Relaxed structures from a DFT study of these cases:
- a large monolayer island on the (10-10) surface of Ru (P63/mmc); unreconstructed
- the step along [-12-10] on the (10-10) surface of Ru (P63/mmc); unreconstructed, one layer high
- the step along [0001] on the (10-10) surface of Ru (P63/mmc); unreconstructed, one layer high

They can include metastable forms, forms that only their symmetry keeps from distorting, and reference structures, such as a clean host or a free molecule. Many lattices were held, and may come from another functional.

A slab (30 Ru atoms), relaxed in PBEsol:
30
Lattice="2.6867 0 0 1.3434 8.7842 0 0 0 27.9" pbc="T T F"
Ru 1.343 3.247 6.116
Ru 2.687 1.05 6.305
Ru 1.343 7.346 7.172
Ru 2.687 5.134 7.328
Ru 2.687 2.645 8.237
Ru 1.343 0.412 8.435
Ru 2.687 6.766 9.351
Ru 1.343 4.509 9.542
Ru 1.343 2.05 10.505
Ru 1.343 8.583 10.692
Ru 1.343 6.127 11.614
Ru 2.687 3.882 11.803
Ru 2.687 1.435 12.74
Ru 2.687 7.97 12.925
Ru 2.687 5.516 13.847
Ru 1.343 3.268 14.053
Ru 1.343 0.815 14.975
Ru 1.343 7.349 15.16
Ru 1.343 4.902 16.097
Ru 2.687 2.657 16.286
Ru 2.687 0.201 17.208
Ru 2.687 6.734 17.395
Ru 2.687 4.275 18.358
Ru 1.343 2.018 18.549
Ru 2.687 8.373 19.465
Ru 1.343 6.139 19.663
Ru 1.343 3.65 20.572
Ru 2.687 1.438 20.728
Ru 1.343 7.734 21.595
Ru 2.687 5.537 21.784

A slab (6 Ru atoms), relaxed in PBEsol:
6
Lattice="2.6867 0 0 0 4.2352 0 0 0 17.4" pbc="T T F"
Ru 1.343 3.176 6.12
Ru 0 1.059 6.754
Ru 0 3.176 8.337
Ru 1.343 1.059 9.063
Ru 1.343 3.176 10.646
Ru 0 1.059 11.28

A slab (8 Ru atoms), relaxed in PBEsol:
8
Lattice="2.6867 0 0 0 4.2352 0 0 0 19.8" pbc="T T F"
Ru 1.343 3.176 6.146
Ru 0 1.059 6.799
Ru 0 3.176 8.34
Ru 1.343 1.059 9.091
Ru 1.343 3.176 10.709
Ru 0 1.059 11.46
Ru 0 3.176 13.001
Ru 1.343 1.059 13.654

A slab (10 Ru atoms), relaxed in PBEsol:
10
Lattice="2.6867 0 0 0 4.2352 0 0 0 22.1" pbc="T T F"
Ru 1.343 3.176 6.123
Ru 0 1.059 6.796
Ru 0 3.176 8.331
Ru 1.343 1.059 9.096
Ru 1.343 3.176 10.669
Ru 0 1.059 11.431
Ru 0 3.176 13.004
Ru 1.343 1.059 13.769
Ru 1.343 3.176 15.304
Ru 0 1.059 15.977

A slab (12 Ru atoms), relaxed in PBEsol:
12
Lattice="2.6867 0 0 0 4.2352 0 0 0 24.4" pbc="T T F"
Ru 1.343 3.176 6.106
Ru 0 1.059 6.779
Ru 0 3.176 8.314
Ru 1.343 1.059 9.086
Ru 1.343 3.176 10.657
Ru 0 1.059 11.423
Ru 0 3.176 12.977
Ru 1.343 1.059 13.743
Ru 1.343 3.176 15.314
Ru 0 1.059 16.086
Ru 0 3.176 17.621
Ru 1.343 1.059 18.294

A slab (14 Ru atoms), relaxed in PBEsol:
14
Lattice="2.6867 0 0 0 4.2352 0 0 0 26.7" pbc="T T F"
Ru 1.343 3.176 6.096
Ru 0 1.059 6.767
Ru 0 3.176 8.3
Ru 1.343 1.059 9.069
Ru 1.343 3.176 10.646
Ru 0 1.059 11.419
Ru 0 3.176 12.965
Ru 1.343 1.059 13.735
Ru 1.343 3.176 15.281
Ru 0 1.059 16.054
Ru 0 3.176 17.631
Ru 1.343 1.059 18.4
Ru 1.343 3.176 19.933
Ru 0 1.059 20.604

A slab (16 Ru atoms), relaxed in PBEsol:
16
Lattice="2.6867 0 0 0 4.2352 0 0 0 29.1" pbc="T T F"
Ru 1.343 3.176 6.132
Ru 0 1.059 6.807
Ru 0 3.176 8.34
Ru 1.343 1.059 9.11
Ru 1.343 3.176 10.682
Ru 0 1.059 11.452
Ru 0 3.176 13.004
Ru 1.343 1.059 13.778
Ru 1.343 3.176 15.322
Ru 0 1.059 16.096
Ru 0 3.176 17.648
Ru 1.343 1.059 18.418
Ru 1.343 3.176 19.99
Ru 0 1.059 20.76
Ru 0 3.176 22.293
Ru 1.343 1.059 22.968

A slab (18 Ru atoms), relaxed in PBEsol:
18
Lattice="2.6867 0 0 0 4.2352 0 0 0 31.4" pbc="T T F"
Ru 1.343 3.176 6.118
Ru 0 1.059 6.791
Ru 0 3.176 8.323
Ru 1.343 1.059 9.095
Ru 1.343 3.176 10.669
Ru 0 1.059 11.44
Ru 0 3.176 12.989
Ru 1.343 1.059 13.76
Ru 1.343 3.176 15.31
Ru 0 1.059 16.09
Ru 0 3.176 17.64
Ru 1.343 1.059 18.411
Ru 1.343 3.176 19.96
Ru 0 1.059 20.731
Ru 0 3.176 22.305
Ru 1.343 1.059 23.077
Ru 1.343 3.176 24.609
Ru 0 1.059 25.282

A slab (20 Ru atoms), relaxed in PBEsol:
20
Lattice="2.6867 0 0 0 4.2352 0 0 0 33.7" pbc="T T F"
Ru 1.343 3.176 6.109
Ru 0 1.059 6.781
Ru 0 3.176 8.314
Ru 1.343 1.059 9.083
Ru 1.343 3.176 10.658
Ru 0 1.059 11.428
Ru 0 3.176 12.978
Ru 1.343 1.059 13.75
Ru 1.343 3.176 15.296
Ru 0 1.059 16.072
Ru 0 3.176 17.628
Ru 1.343 1.059 18.404
Ru 1.343 3.176 19.95
Ru 0 1.059 20.722
Ru 0 3.176 22.272
Ru 1.343 1.059 23.042
Ru 1.343 3.176 24.617
Ru 0 1.059 25.386
Ru 0 3.176 26.919
Ru 1.343 1.059 27.591

A slab (22 Ru atoms), relaxed in PBEsol:
22
Lattice="2.6867 0 0 0 4.2352 0 0 0 36" pbc="T T F"
Ru 1.343 3.176 6.095
Ru 0 1.059 6.767
Ru 0 3.176 8.301
Ru 1.343 1.059 9.07
Ru 1.343 3.176 10.645
Ru 0 1.059 11.413
Ru 0 3.176 12.965
Ru 1.343 1.059 13.737
Ru 1.343 3.176 15.284
Ru 0 1.059 16.062
Ru 0 3.176 17.613
Ru 1.343 1.059 18.387
Ru 1.343 3.176 19.938
Ru 0 1.059 20.716
Ru 0 3.176 22.263
Ru 1.343 1.059 23.035
Ru 1.343 3.176 24.587
Ru 0 1.059 25.355
Ru 0 3.176 26.93
Ru 1.343 1.059 27.699
Ru 1.343 3.176 29.233
Ru 0 1.059 29.905

A slab (22 Ru atoms), relaxed in PBEsol:
22
Lattice="2.6867 0 0 1.3434 8.7842 0 0 0 23.4" pbc="T T F"
Ru 2.687 2.633 6.112
Ru 1.343 0.433 6.298
Ru 2.687 6.733 7.168
Ru 1.343 4.518 7.318
Ru 1.343 2.028 8.229
Ru 1.343 8.583 8.432
Ru 1.343 6.144 9.341
Ru 2.687 3.888 9.539
Ru 2.687 1.434 10.498
Ru 2.687 7.964 10.673
Ru 2.687 5.511 11.609
Ru 1.343 3.273 11.791
Ru 1.343 0.82 12.727
Ru 1.343 7.35 12.902
Ru 1.343 4.897 13.861
Ru 2.687 2.64 14.059
Ru 2.687 0.201 14.968
Ru 2.687 6.756 15.171
Ru 2.687 4.266 16.082
Ru 1.343 2.051 16.232
Ru 2.687 8.351 17.102
Ru 1.343 6.151 17.288

A slab (30 Ru atoms), relaxed in PBEsol:
30
Lattice="2.6867 0 0 1.3434 8.7842 0 0 0 29" pbc="T T F"
Ru 1.343 1.242 6.222
Ru 1.343 5.299 7.229
Ru 2.687 3.042 7.31
Ru 2.687 0.614 8.234
Ru 2.687 7.181 8.416
Ru 2.687 4.704 9.334
Ru 1.343 2.463 9.547
Ru 1.343 0.011 10.51
Ru 1.343 6.56 10.642
Ru 1.343 4.096 11.607
Ru 2.687 1.845 11.799
Ru 1.343 8.171 12.724
Ru 2.687 5.927 12.912
Ru 2.687 3.478 13.848
Ru 1.343 1.228 14.04
Ru 2.687 7.556 14.96
Ru 1.343 5.306 15.152
Ru 1.343 2.857 16.088
Ru 2.687 0.613 16.276
Ru 1.343 6.939 17.201
Ru 2.687 4.688 17.393
Ru 2.687 2.225 18.358
Ru 2.687 8.773 18.49
Ru 2.687 6.321 19.453
Ru 1.343 4.08 19.666
Ru 1.343 1.603 20.584
Ru 1.343 8.17 20.766
Ru 1.343 5.743 21.69
Ru 2.687 3.485 21.771
Ru 2.687 7.542 22.778

A slab (22 Ru atoms), relaxed in PBEsol:
22
Lattice="2.6867 0 0 1.3434 8.7842 0 0 0 24.5" pbc="T T F"
Ru 2.687 0.613 6.219
Ru 2.687 4.676 7.229
Ru 1.343 2.417 7.304
Ru 2.687 8.771 8.225
Ru 1.343 6.558 8.408
Ru 1.343 4.075 9.335
Ru 2.687 1.837 9.542
Ru 1.343 8.167 10.502
Ru 2.687 5.931 10.634
Ru 2.687 3.477 11.603
Ru 1.343 1.23 11.783
Ru 2.687 7.554 12.717
Ru 1.343 5.307 12.897
Ru 1.343 2.854 13.866
Ru 2.687 0.617 13.998
Ru 1.343 6.947 14.958
Ru 2.687 4.709 15.165
Ru 2.687 2.226 16.092
Ru 1.343 0.013 16.275
Ru 2.687 6.368 17.196
Ru 1.343 4.108 17.271
Ru 1.343 8.172 18.281

A slab (46 Ru atoms), relaxed in PBEsol:
46
Lattice="2.6867 0 0 1.3434 12.9169 0 0 0 29.2" pbc="T T F"
Ru 1.343 0.482 6.133
Ru 1.343 11.223 6.522
Ru 1.343 4.633 6.89
Ru 2.687 2.426 7.19
Ru 1.343 8.811 7.593
Ru 2.687 6.624 7.921
Ru 2.687 0.05 8.316
Ru 2.687 10.769 8.698
Ru 2.687 4.252 9.046
Ru 1.343 2.018 9.447
Ru 2.687 8.415 9.812
Ru 1.343 6.19 10.183
Ru 2.687 12.568 10.617
Ru 1.343 10.345 10.992
Ru 1.343 3.825 11.361
Ru 2.687 1.597 11.743
Ru 1.343 7.983 12.13
Ru 2.687 5.768 12.5
Ru 1.343 12.15 12.899
Ru 2.687 9.93 13.273
Ru 2.687 3.406 13.639
Ru 1.343 1.182 14.027
Ru 2.687 7.572 14.412
Ru 1.343 5.344 14.788
Ru 2.687 11.735 15.173
Ru 1.343 9.511 15.561
Ru 1.343 2.987 15.927
Ru 2.687 0.766 16.301
Ru 1.343 7.148 16.7
Ru 2.687 4.934 17.07
Ru 1.343 11.319 17.457
Ru 2.687 9.092 17.839
Ru 2.687 2.572 18.208
Ru 1.343 0.349 18.583
Ru 2.687 6.727 19.017
Ru 1.343 4.502 19.388
Ru 2.687 10.899 19.753
Ru 1.343 8.665 20.154
Ru 1.343 2.148 20.502
Ru 1.343 12.867 20.884
Ru 1.343 6.293 21.279
Ru 2.687 4.106 21.607
Ru 1.343 10.491 22.01
Ru 2.687 8.284 22.31
Ru 2.687 1.694 22.678
Ru 2.687 12.435 23.067

A slab (34 Ru atoms), relaxed in PBEsol:
34
Lattice="2.6867 0 0 1.3434 12.9169 0 0 0 24.6" pbc="T T F"
Ru 2.687 0.055 6.114
Ru 2.687 10.801 6.513
Ru 2.687 4.214 6.869
Ru 1.343 2.003 7.168
Ru 2.687 8.393 7.592
Ru 1.343 6.207 7.908
Ru 2.687 12.549 8.302
Ru 1.343 10.354 8.694
Ru 1.343 3.835 9.021
Ru 2.687 1.599 9.426
Ru 1.343 7.998 9.812
Ru 2.687 5.767 10.173
Ru 1.343 12.149 10.606
Ru 2.687 9.925 10.991
Ru 2.687 3.406 11.338
Ru 1.343 1.182 11.712
Ru 2.687 7.563 12.124
Ru 1.343 5.354 12.476
Ru 2.687 11.735 12.888
Ru 1.343 9.511 13.262
Ru 1.343 2.992 13.609
Ru 2.687 0.768 13.994
Ru 1.343 7.15 14.427
Ru 2.687 4.919 14.788
Ru 1.343 11.318 15.174
Ru 2.687 9.082 15.579
Ru 2.687 2.563 15.906
Ru 1.343 0.368 16.298
Ru 2.687 6.71 16.692
Ru 1.343 4.524 17.008
Ru 2.687 10.914 17.432
Ru 1.343 8.703 17.731
Ru 1.343 2.116 18.087
Ru 1.343 12.862 18.486

A slab (46 Ru atoms), relaxed in PBEsol:
46
Lattice="2.6867 0 0 1.3434 12.9169 0 0 0 29.9" pbc="T T F"
Ru 2.687 11.347 6.22
Ru 1.343 2.564 6.867
Ru 2.687 0.325 7.14
Ru 1.343 6.726 7.623
Ru 2.687 4.514 7.909
Ru 1.343 10.895 8.272
Ru 2.687 8.712 8.65
Ru 2.687 2.149 9.03
Ru 2.687 12.861 9.421
Ru 2.687 6.321 9.778
Ru 1.343 4.107 10.173
Ru 2.687 10.502 10.597
Ru 1.343 8.275 10.914
Ru 1.343 1.746 11.344
Ru 1.343 12.436 11.715
Ru 1.343 5.906 12.096
Ru 2.687 3.686 12.478
Ru 1.343 10.069 12.853
Ru 2.687 7.849 13.233
Ru 2.687 1.322 13.624
Ru 2.687 12.017 14.001
Ru 2.687 5.487 14.384
Ru 1.343 3.266 14.763
Ru 2.687 9.651 15.137
Ru 1.343 7.43 15.516
Ru 1.343 0.9 15.899
Ru 1.343 11.594 16.276
Ru 1.343 5.068 16.667
Ru 2.687 2.848 17.047
Ru 1.343 9.231 17.422
Ru 2.687 7.011 17.804
Ru 2.687 0.481 18.185
Ru 2.687 11.171 18.556
Ru 2.687 4.642 18.986
Ru 1.343 2.415 19.303
Ru 2.687 8.81 19.727
Ru 1.343 6.596 20.122
Ru 1.343 0.056 20.479
Ru 1.343 10.767 20.87
Ru 1.343 4.205 21.25
Ru 2.687 2.022 21.628
Ru 1.343 8.402 21.991
Ru 2.687 6.191 22.277
Ru 1.343 12.592 22.76
Ru 2.687 10.352 23.033
Ru 1.343 1.57 23.68

A slab (34 Ru atoms), relaxed in PBEsol:
34
Lattice="2.6867 0 0 1.3434 12.9169 0 0 0 25.4" pbc="T T F"
Ru 1.343 10.918 6.256
Ru 2.687 2.14 6.905
Ru 2.687 12.808 7.177
Ru 2.687 6.294 7.662
Ru 1.343 4.084 7.949
Ru 2.687 10.462 8.309
Ru 1.343 8.282 8.683
Ru 1.343 1.718 9.064
Ru 1.343 12.432 9.458
Ru 1.343 5.891 9.82
Ru 2.687 3.679 10.212
Ru 1.343 10.07 10.635
Ru 2.687 7.846 10.949
Ru 2.687 1.319 11.376
Ru 2.687 12.011 11.745
Ru 2.687 5.485 12.135
Ru 1.343 3.27 12.51
Ru 2.687 9.647 12.89
Ru 1.343 7.432 13.265
Ru 1.343 0.906 13.655
Ru 1.343 11.598 14.024
Ru 1.343 5.071 14.451
Ru 2.687 2.847 14.765
Ru 1.343 9.238 15.188
Ru 2.687 7.026 15.58
Ru 2.687 0.485 15.942
Ru 2.687 11.199 16.336
Ru 2.687 4.635 16.717
Ru 1.343 2.455 17.091
Ru 2.687 8.833 17.451
Ru 1.343 6.623 17.738
Ru 1.343 0.109 18.223
Ru 1.343 10.777 18.495
Ru 2.687 1.999 19.144

A slab (62 Ru atoms), relaxed in PBEsol:
62
Lattice="2.6867 0 0 1.3434 17.0998 0 0 0 29.8" pbc="T T F"
Ru 2.687 15.109 6.128
Ru 1.343 12.952 6.614
Ru 1.343 2.195 6.698
Ru 0 -0.001 7.099
Ru 1.343 6.38 7.283
Ru 2.687 4.197 7.658
Ru 1.343 10.591 7.792
Ru 2.687 8.423 8.227
Ru 1.343 14.773 8.328
Ru 2.687 12.595 8.81
Ru 2.687 1.895 8.885
Ru 2.687 16.789 9.377
Ru 2.687 6.085 9.452
Ru 1.343 3.883 9.936
Ru 2.687 10.294 10.033
Ru 1.343 8.086 10.502
Ru 2.687 14.478 10.648
Ru 1.343 12.27 11.125
Ru 1.343 1.575 11.21
Ru 1.343 16.47 11.688
Ru 1.343 5.774 11.782
Ru 2.687 3.569 12.258
Ru 1.343 9.962 12.363
Ru 2.687 7.766 12.832
Ru 1.343 14.163 12.947
Ru 2.687 11.959 13.422
Ru 2.687 1.257 13.508
Ru 2.687 16.156 13.996
Ru 2.687 5.457 14.075
Ru 1.343 3.253 14.558
Ru 2.687 9.653 14.659
Ru 1.343 7.447 15.141
Ru 2.687 13.847 15.242
Ru 1.343 11.643 15.725
Ru 1.343 0.944 15.804
Ru 1.343 15.842 16.292
Ru 1.343 5.141 16.378
Ru 2.687 2.937 16.853
Ru 1.343 9.334 16.968
Ru 2.687 7.138 17.437
Ru 1.343 13.53 17.542
Ru 2.687 11.326 18.018
Ru 2.687 0.63 18.112
Ru 2.687 15.525 18.59
Ru 2.687 4.829 18.675
Ru 1.343 2.622 19.152
Ru 2.687 9.014 19.298
Ru 1.343 6.806 19.767
Ru 2.687 13.217 19.864
Ru 1.343 11.015 20.348
Ru 1.343 0.311 20.423
Ru 1.343 15.205 20.915
Ru 1.343 4.504 20.99
Ru 2.687 2.327 21.472
Ru 1.343 8.677 21.573
Ru 2.687 6.509 22.008
Ru 1.343 12.903 22.142
Ru 2.687 10.719 22.517
Ru 0 0.001 22.701
Ru 2.687 14.905 23.102
Ru 2.687 4.148 23.186
Ru 1.343 1.991 23.672

A slab (44 Ru atoms), relaxed in PBEsol:
44
Lattice="2.6867 0 0 1.3434 17.0998 0 0 0 24.6" pbc="T T F"
Ru 1.343 16.893 6.117
Ru 2.687 14.736 6.606
Ru 2.687 3.976 6.686
Ru 1.343 1.778 7.09
Ru 2.687 8.169 7.28
Ru 1.343 5.981 7.649
Ru 2.687 12.381 7.789
Ru 1.343 10.211 8.223
Ru 2.687 16.552 8.322
Ru 1.343 14.377 8.807
Ru 1.343 3.682 8.866
Ru 2.687 1.474 9.366
Ru 1.343 7.872 9.449
Ru 2.687 5.663 9.931
Ru 1.343 12.075 10.031
Ru 2.687 9.865 10.5
Ru 1.343 16.261 10.633
Ru 2.687 14.055 11.117
Ru 2.687 3.359 11.198
Ru 1.343 1.154 11.665
Ru 2.687 7.557 11.779
Ru 1.343 5.358 12.244
Ru 2.687 11.742 12.356
Ru 1.343 9.543 12.821
Ru 2.687 15.946 12.935
Ru 1.343 13.741 13.402
Ru 1.343 3.045 13.483
Ru 2.687 0.839 13.967
Ru 1.343 7.235 14.1
Ru 2.687 5.025 14.569
Ru 1.343 11.437 14.669
Ru 2.687 9.227 15.151
Ru 1.343 15.625 15.234
Ru 2.687 13.418 15.734
Ru 2.687 2.723 15.793
Ru 1.343 0.548 16.278
Ru 2.687 6.889 16.377
Ru 1.343 4.719 16.811
Ru 2.687 11.119 16.951
Ru 1.343 8.931 17.32
Ru 2.687 15.322 17.51
Ru 1.343 13.124 17.914
Ru 1.343 2.364 17.994
Ru 2.687 0.207 18.483

A slab (62 Ru atoms), relaxed in PBEsol:
62
Lattice="2.6867 0 0 1.3434 17.0998 0 0 0 30.3" pbc="T T F"
Ru 2.687 13.026 6.221
Ru 1.343 0.093 6.681
Ru 1.343 14.961 7.051
Ru 1.343 4.284 7.238
Ru 2.687 2.086 7.628
Ru 1.343 8.482 7.824
Ru 2.687 6.285 8.199
Ru 1.343 12.675 8.292
Ru 2.687 10.517 8.759
Ru 1.343 16.872 8.855
Ru 2.687 14.688 9.349
Ru 2.687 3.977 9.423
Ru 1.343 1.786 9.906
Ru 2.687 8.182 9.989
Ru 1.343 5.978 10.476
Ru 2.687 12.386 10.632
Ru 1.343 10.18 11.04
Ru 2.687 16.574 11.184
Ru 1.343 3.669 11.747
Ru 1.343 14.368 11.659
Ru 2.687 1.463 12.223
Ru 1.343 7.873 12.32
Ru 2.687 5.666 12.795
Ru 1.343 12.056 12.904
Ru 2.687 9.86 13.382
Ru 1.343 16.258 13.48
Ru 2.687 3.355 14.044
Ru 2.687 14.056 13.966
Ru 1.343 1.154 14.528
Ru 2.687 7.554 14.622
Ru 1.343 5.35 15.096
Ru 2.687 11.749 15.204
Ru 1.343 9.546 15.678
Ru 2.687 15.946 15.772
Ru 1.343 3.044 16.334
Ru 1.343 13.745 16.256
Ru 2.687 0.842 16.82
Ru 1.343 7.24 16.918
Ru 2.687 5.044 17.396
Ru 1.343 11.433 17.505
Ru 2.687 9.227 17.98
Ru 1.343 15.636 18.077
Ru 2.687 2.732 18.641
Ru 2.687 13.431 18.553
Ru 1.343 0.526 19.116
Ru 2.687 6.92 19.26
Ru 1.343 4.713 19.668
Ru 2.687 11.122 19.824
Ru 1.343 8.917 20.311
Ru 2.687 15.314 20.394
Ru 1.343 13.123 20.877
Ru 1.343 2.412 20.951
Ru 2.687 0.228 21.445
Ru 1.343 6.583 21.541
Ru 2.687 4.425 22.008
Ru 1.343 10.815 22.101
Ru 2.687 8.618 22.476
Ru 1.343 15.014 22.672
Ru 2.687 12.816 23.062
Ru 2.687 2.139 23.249
Ru 2.687 17.007 23.619
Ru 1.343 4.074 24.079

A slab (44 Ru atoms), relaxed in PBEsol:
44
Lattice="2.6867 0 0 1.3434 17.0998 0 0 0 25.2" pbc="T T F"
Ru 1.343 14.822 6.243
Ru 2.687 1.88 6.722
Ru 2.687 16.746 7.084
Ru 2.687 6.065 7.286
Ru 1.343 3.877 7.673
Ru 2.687 10.253 7.864
Ru 1.343 8.065 8.246
Ru 2.687 14.454 8.317
Ru 1.343 12.294 8.791
Ru 1.343 1.557 8.892
Ru 1.343 16.472 9.38
Ru 1.343 5.758 9.481
Ru 2.687 3.568 9.955
Ru 1.343 9.963 10.036
Ru 2.687 7.758 10.522
Ru 1.343 14.173 10.657
Ru 2.687 11.965 11.07
Ru 2.687 1.259 11.216
Ru 2.687 16.152 11.686
Ru 2.687 5.457 11.801
Ru 1.343 3.256 12.267
Ru 2.687 9.652 12.358
Ru 1.343 7.448 12.842
Ru 2.687 13.844 12.933
Ru 1.343 11.643 13.399
Ru 1.343 0.948 13.514
Ru 1.343 15.841 13.984
Ru 1.343 5.135 14.13
Ru 2.687 2.927 14.543
Ru 1.343 9.342 14.678
Ru 2.687 7.137 15.164
Ru 1.343 13.531 15.245
Ru 2.687 11.342 15.719
Ru 2.687 0.627 15.82
Ru 2.687 15.543 16.308
Ru 2.687 4.806 16.409
Ru 1.343 2.646 16.883
Ru 2.687 9.035 16.954
Ru 1.343 6.846 17.336
Ru 2.687 13.223 17.527
Ru 1.343 11.035 17.914
Ru 1.343 0.354 18.116
Ru 1.343 15.22 18.478
Ru 2.687 2.278 18.957

A slab (24 Ru atoms), relaxed in PBEsol:
24
Lattice="4.2352 0 0 0 4.6535 0 0 0 26.8" pbc="T T F"
Ru 3.176 2.722 6.107
Ru 1.059 4.259 6.107
Ru 3.176 0.424 7.361
Ru 1.059 1.902 7.361
Ru 3.176 2.715 8.692
Ru 1.059 4.265 8.692
Ru 3.176 0.388 10.048
Ru 1.059 1.939 10.048
Ru 3.176 2.717 11.389
Ru 1.059 4.263 11.389
Ru 3.176 0.386 12.727
Ru 1.059 1.94 12.727
Ru 3.176 2.713 14.073
Ru 1.059 4.267 14.073
Ru 3.176 0.391 15.411
Ru 1.059 1.936 15.411
Ru 3.176 2.715 16.752
Ru 1.059 4.266 16.752
Ru 3.176 0.388 18.108
Ru 1.059 1.938 18.108
Ru 3.176 2.751 19.439
Ru 1.059 4.229 19.439
Ru 3.176 0.395 20.693
Ru 1.059 1.932 20.693

A slab (16 Ru atoms), relaxed in PBEsol:
16
Lattice="4.2352 0 0 0 4.6535 0 0 0 21.4" pbc="T T F"
Ru 3.176 2.711 6.086
Ru 1.059 4.269 6.086
Ru 3.176 0.421 7.341
Ru 1.059 1.906 7.341
Ru 3.176 2.714 8.671
Ru 1.059 4.267 8.671
Ru 3.176 0.389 10.028
Ru 1.059 1.938 10.028
Ru 3.176 2.716 11.372
Ru 1.059 4.264 11.372
Ru 3.176 0.387 12.729
Ru 1.059 1.94 12.729
Ru 3.176 2.748 14.059
Ru 1.059 4.232 14.059
Ru 3.176 0.385 15.314
Ru 1.059 1.942 15.314

A slab (24 Ru atoms), relaxed in PBEsol:
24
Lattice="4.2352 0 0 0 4.6535 0 0 0 28.1" pbc="T T F"
Ru 1.059 2.985 6.226
Ru 1.059 0.91 7.281
Ru 3.176 3.885 7.36
Ru 3.176 1.559 8.612
Ru 1.059 3.099 8.729
Ru 1.059 0.768 10.018
Ru 3.176 3.879 10.039
Ru 3.176 1.55 11.344
Ru 1.059 3.104 11.382
Ru 1.059 0.776 12.694
Ru 3.176 3.879 12.705
Ru 3.176 1.545 14.044
Ru 1.059 3.109 14.056
Ru 1.059 0.775 15.395
Ru 3.176 3.877 15.406
Ru 3.176 1.549 16.718
Ru 1.059 3.104 16.756
Ru 1.059 0.774 18.061
Ru 3.176 3.885 18.082
Ru 3.176 1.554 19.371
Ru 1.059 3.095 19.488
Ru 1.059 0.769 20.74
Ru 3.176 3.743 20.819
Ru 3.176 1.669 21.874

A slab (16 Ru atoms), relaxed in PBEsol:
16
Lattice="4.2352 0 0 0 4.6535 0 0 0 22.7" pbc="T T F"
Ru 1.059 2.96 6.226
Ru 1.059 0.898 7.286
Ru 3.176 3.869 7.353
Ru 3.176 1.548 8.605
Ru 1.059 3.102 8.724
Ru 1.059 0.763 10.012
Ru 3.176 3.874 10.039
Ru 3.176 1.548 11.31
Ru 1.059 3.106 11.39
Ru 1.059 0.779 12.661
Ru 3.176 3.891 12.688
Ru 3.176 1.552 13.976
Ru 1.059 3.106 14.095
Ru 1.059 0.785 15.347
Ru 3.176 3.755 15.414
Ru 3.176 1.694 16.474

A slab (38 Ru atoms), relaxed in PBEsol:
38
Lattice="4.2352 0 0 0 7.1083 0 0 0 28.1" pbc="T T F"
Ru 1.059 2.8 6.138
Ru 3.176 1.261 6.389
Ru 1.059 5.259 6.939
Ru 3.176 3.791 7.188
Ru 1.059 0.717 7.744
Ru 3.176 6.364 8.038
Ru 1.059 3.302 8.63
Ru 3.176 1.771 8.899
Ru 1.059 5.821 9.503
Ru 3.176 4.305 9.812
Ru 1.059 1.251 10.392
Ru 3.176 6.843 10.672
Ru 1.059 3.793 11.289
Ru 3.176 2.275 11.564
Ru 1.059 6.338 12.143
Ru 3.176 4.82 12.439
Ru 1.059 1.773 13.02
Ru 3.176 0.251 13.31
Ru 1.059 4.316 13.907
Ru 3.176 2.792 14.193
Ru 1.059 6.858 14.79
Ru 3.176 5.336 15.08
Ru 1.059 2.289 15.661
Ru 3.176 0.771 15.957
Ru 1.059 4.834 16.536
Ru 3.176 3.315 16.811
Ru 1.059 0.265 17.428
Ru 3.176 5.857 17.708
Ru 1.059 2.803 18.288
Ru 3.176 1.287 18.597
Ru 1.059 5.337 19.201
Ru 3.176 3.807 19.47
Ru 1.059 0.744 20.062
Ru 3.176 6.392 20.356
Ru 1.059 3.318 20.912
Ru 3.176 1.85 21.161
Ru 1.059 5.847 21.711
Ru 3.176 4.308 21.962

A slab (28 Ru atoms), relaxed in PBEsol:
28
Lattice="4.2352 0 0 0 7.1083 0 0 0 23.7" pbc="T T F"
Ru 1.059 2.052 6.128
Ru 3.176 0.522 6.383
Ru 1.059 4.518 6.938
Ru 3.176 3.049 7.183
Ru 1.059 7.078 7.741
Ru 3.176 5.617 8.032
Ru 1.059 2.556 8.623
Ru 3.176 1.027 8.898
Ru 1.059 5.07 9.493
Ru 3.176 3.559 9.803
Ru 1.059 0.502 10.389
Ru 3.176 6.091 10.67
Ru 1.059 3.043 11.277
Ru 3.176 1.522 11.561
Ru 1.059 5.586 12.139
Ru 3.176 4.065 12.423
Ru 1.059 1.017 13.03
Ru 3.176 6.606 13.311
Ru 1.059 3.549 13.897
Ru 3.176 2.038 14.207
Ru 1.059 6.082 14.802
Ru 3.176 4.552 15.077
Ru 1.059 1.491 15.668
Ru 3.176 0.03 15.959
Ru 1.059 4.059 16.517
Ru 3.176 2.59 16.762
Ru 1.059 6.586 17.317
Ru 3.176 5.056 17.572

A slab (38 Ru atoms), relaxed in PBEsol:
38
Lattice="4.2352 0 0 0 7.1083 0 0 0 29" pbc="T T F"
Ru 1.059 1.377 6.291
Ru 1.059 4.049 6.999
Ru 3.176 2.501 7.227
Ru 1.059 6.605 7.701
Ru 3.176 5.067 8.045
Ru 1.059 2.06 8.689
Ru 3.176 0.512 8.925
Ru 1.059 4.554 9.532
Ru 3.176 3.068 9.814
Ru 1.059 7.086 10.399
Ru 3.176 5.582 10.683
Ru 1.059 2.536 11.3
Ru 3.176 1.004 11.549
Ru 1.059 5.069 12.168
Ru 3.176 3.552 12.46
Ru 1.059 0.504 13.021
Ru 3.176 6.089 13.325
Ru 1.059 3.043 13.917
Ru 3.176 1.521 14.198
Ru 1.059 5.588 14.802
Ru 3.176 4.065 15.083
Ru 1.059 1.02 15.675
Ru 3.176 6.604 15.979
Ru 1.059 3.557 16.54
Ru 3.176 2.039 16.832
Ru 1.059 6.105 17.451
Ru 3.176 4.572 17.7
Ru 1.059 1.526 18.317
Ru 3.176 0.023 18.601
Ru 1.059 4.04 19.186
Ru 3.176 2.554 19.468
Ru 1.059 6.597 20.075
Ru 3.176 5.049 20.311
Ru 1.059 2.041 20.955
Ru 3.176 0.504 21.299
Ru 1.059 4.607 21.773
Ru 3.176 3.059 22.001
Ru 3.176 5.732 22.709
